Relaxed surfaces of ZnSiPAs (Cc)

Miller indices refer to the conventional cell with roughly a = 7.8 Å, b = 7.8 Å, c = 6.6 Å, beta = 126.1°. A slab's termination, or an adsorbate's site, needn't be the most stable one. Unless it was free, the lattice is the bulk crystal's, which may come from another functional.

A (010) slab (6 As, 6 P, 6 Si and 6 Zn atoms), relaxed in r2SCAN:
24
Lattice="6.5767 0 0 2.0379 6.3074 0 0 0 23.791" pbc="T T F"
P 7.523 5.558 6.669
As 3.38 2.343 6.954
Si 3.678 0.069 7.465
Zn 1.173 3.391 7.485
Zn 6.387 0.015 8.768
As 4.161 5.47 8.921
Si 4.253 3.105 9
P 6.398 2.364 9.092
P 3.127 2.389 10.852
Si 7.539 3.064 10.928
As 7.497 5.426 10.912
Zn 3.177 0.034 11.005
Zn 4.196 3.187 12.786
As 6.478 2.272 12.879
P 4.146 5.543 12.939
Si 8.558 6.218 12.863
P 7.417 5.518 14.699
Si 5.272 6.259 14.791
As 3.142 2.316 14.87
Zn 7.406 3.169 15.023
Zn 0.154 0.237 16.306
Si 4.697 3.222 16.326
As 4.399 5.497 16.837
P 6.504 2.404 17.122

A (010) slab (6 As, 6 P, 6 Si and 6 Zn atoms), relaxed in r2SCAN:
24
Lattice="6.5767 0 0 2.0379 6.3074 0 0 0 23.7837" pbc="T T F"
As 4.351 5.488 6.608
P 6.489 2.491 7.061
Zn 0.275 0.165 7.432
Si 4.509 3.432 7.515
P 3.13 2.324 8.861
Si 7.57 3.091 8.929
Zn 5.16 6.231 8.889
As 7.475 5.437 9.088
Zn 4.224 3.145 10.84
As 6.508 2.283 10.896
P 4.128 5.521 10.926
Si 8.553 6.229 11.025
Si 5.265 6.229 12.759
As 3.22 2.283 12.887
Zn 7.512 3.145 12.944
P 7.416 5.521 12.858
As 4.187 5.437 14.696
P 6.418 2.324 14.923
Si 4.281 3.091 14.855
Zn 8.448 6.231 14.895
Si 1.22 3.432 16.269
Zn 3.563 0.165 16.352
P 3.2 2.491 16.723
As 7.64 5.488 17.175

A (20-1) slab (6 As, 6 P, 6 Si and 6 Zn atoms), relaxed in r2SCAN with the first 8 atoms held:
24
Lattice="6.6012 0 0 -2.0332 6.2803 0 0 0 23.7722" pbc="T T F"
Si 1.689 2.322 10.868
As 1.75 4.674 10.855
P -0.467 1.629 10.97
Zn 4.038 5.55 10.974
As 2.832 1.596 12.798
Si 5.051 2.379 12.81
P 5.046 4.643 12.913
Zn 0.67 5.43 12.917
As 5.918 1.659 6.608
P 1.723 4.915 7.025
Zn 1.397 2.577 7.445
Si 3.694 5.871 7.459
Zn 5.023 2.212 8.919
As -1.512 4.701 8.894
Si 0.69 5.542 8.908
P 2.749 1.523 9.039
As -0.486 1.504 14.71
Si 3.996 5.431 14.777
P 1.844 4.691 14.888
Zn 1.813 2.304 14.96
Si 0.511 5.833 16.252
Zn 4.67 2.472 16.363
As -1.565 4.876 16.815
P 2.691 1.524 17.074

A (11-1) slab (12 As, 12 P, 12 Si and 12 Zn atoms), relaxed in r2SCAN with the first 20 atoms held:
48
Lattice="6.5767 0 0 2.0379 10.0046 0 0 0 28.628" pbc="T T F"
Zn 4.267 4.337 11.258
Zn 1.998 9.34 11.258
As 3.26 2.185 11.866
As 7.568 7.188 11.866
Zn 0.979 2.724 12.568
Zn 5.286 7.727 12.568
P 6.479 0.714 13.179
P 4.21 5.717 13.179
Si 4.33 1.184 13.708
Si 2.06 6.186 13.708
P 0.922 4.321 14.312
P 5.229 9.324 14.312
Si 5.348 4.743 14.88
Si 3.079 9.745 14.88
As 4.279 2.735 15.482
As 2.01 7.737 15.482
Zn 1.998 3.311 16.154
Zn 6.305 8.314 16.154
As 0.991 1.16 16.762
As 5.298 6.162 16.762
As 5.78 3.993 7.191
Zn 3.521 3.549 8.028
P 6.207 6.229 8.071
Zn 2.996 9.274 8.08
P 2.092 1.612 8.242
Si 4.158 7.209 8.717
Si 6.596 2.44 8.88
P 5.559 0.439 9.273
P 3.016 5.374 9.426
Si 3.354 0.725 9.96
Si 7.447 5.752 9.97
As 4.351 8.7 10.599
As 6.539 3.783 10.749
Zn 3.013 6.712 17.449
Zn 5.271 1.776 17.5
P 1.886 4.692 17.993
P 6.338 9.679 18.031
Si 2.197 0.231 18.609
Si 6.369 5.171 18.628
P 3.089 8.363 19.155
P 5.087 3.383 19.39
Si 2.807 3.791 19.816
Si 7.591 9.073 19.851
Zn 6.215 1.482 20.353
As 2.088 1.62 20.527
As 6.698 6.738 20.493
Zn 3.996 6.846 20.72
As 2.159 5.419 21.546

A (22-3) slab (12 As, 12 P, 12 Si and 12 Zn atoms), relaxed in r2SCAN with the first 16 atoms held:
48
Lattice="5.493 0 0 -0.0555 15.2746 0 0 0 23.6525" pbc="T T F"
As 2.057 1.467 10.809
Si 0.67 3.368 10.816
P 1.942 5.239 10.85
Si 0.714 7.145 10.857
P 2.03 8.985 10.922
Zn 0.644 10.896 10.923
As 2.077 12.878 10.853
Zn 0.534 14.783 10.856
As 4.774 7.14 12.729
Si 3.387 9.041 12.736
Zn 3.416 1.294 12.843
As 4.85 3.276 12.773
Zn 3.306 5.182 12.776
P 4.659 10.912 12.77
Si 3.431 12.818 12.777
P 4.747 14.658 12.841
As 2.226 5.477 6.644
As 2.383 1.508 6.764
P 2.022 9.179 6.84
P 2.14 12.85 7.025
Zn 1.079 3.441 7.415
Si 1.104 7.241 7.433
Zn 0.99 14.907 7.47
Si 1.052 11.018 7.571
Si 3.421 1.47 8.832
Zn 3.341 5.173 8.902
As 4.833 7.173 8.942
Zn 3.306 9.077 8.908
As 4.709 11.053 8.914
Si 3.389 13.016 8.889
P 4.659 14.861 8.925
P 4.797 3.306 8.98
P 1.931 1.303 14.689
Si 0.706 3.181 14.715
P 1.967 5.081 14.734
As 2.048 8.979 14.677
As 1.994 12.821 14.685
Zn 0.636 7 14.792
Zn 0.47 10.897 14.765
Si 0.548 14.716 14.76
Si 3.73 5.179 16.029
Zn 3.709 1.205 16.178
Si 3.832 8.972 16.16
Zn 3.847 12.658 16.286
As 4.915 3.318 16.702
P 4.704 7.01 16.768
P 4.897 10.643 16.927
As 5.062 14.658 16.858

A (221) slab (12 As, 12 P, 12 Si and 12 Zn atoms), relaxed in r2SCAN with the first 16 atoms held:
48
Lattice="5.493 0 0 -0.0691 15.3639 0 0 0 23.5981" pbc="T T F"
As 2.057 0.392 10.787
P 1.939 4.275 10.832
Zn 3.303 6.201 10.834
Si 3.38 10.002 10.795
As 2.067 11.96 10.83
Si 3.421 13.885 10.836
Zn 3.416 2.43 10.901
P 2.023 8.189 10.902
Zn 0.589 0.494 12.743
Si 0.666 4.295 12.703
As 4.847 6.253 12.739
Si 0.707 8.178 12.744
As 4.767 10.049 12.696
P 4.649 13.932 12.74
P 4.802 2.483 12.811
Zn 0.634 12.087 12.81
As 1.871 11.752 6.638
P 1.74 0.3 6.844
As 1.996 8.007 6.778
P 1.909 4.293 7.035
Zn 2.96 2.182 7.398
Zn 2.945 13.81 7.438
Si 2.983 9.995 7.464
Si 3.046 6.094 7.564
Si 0.735 0.332 8.797
Zn 0.6 11.954 8.816
As 4.848 2.267 8.906
Si 0.702 4.167 8.925
As 4.861 6.126 8.917
Zn 0.661 8.191 8.947
P 4.662 10.015 8.936
P 4.747 13.896 8.974
As 2.064 4.338 14.635
P 1.952 8.199 14.634
Si 3.374 13.997 14.625
As 2.14 0.567 14.657
Si 3.55 2.482 14.743
Zn 3.327 10.104 14.698
P 2.097 12.106 14.675
Zn 3.47 6.342 14.8
Si 0.356 12.07 15.985
Si 0.248 8.157 16.076
Zn 0.299 0.701 16.197
Zn 0.183 4.458 16.205
As 4.61 13.897 16.641
P 4.498 2.533 16.724
As 4.8 10.167 16.784
P 4.694 6.489 16.879
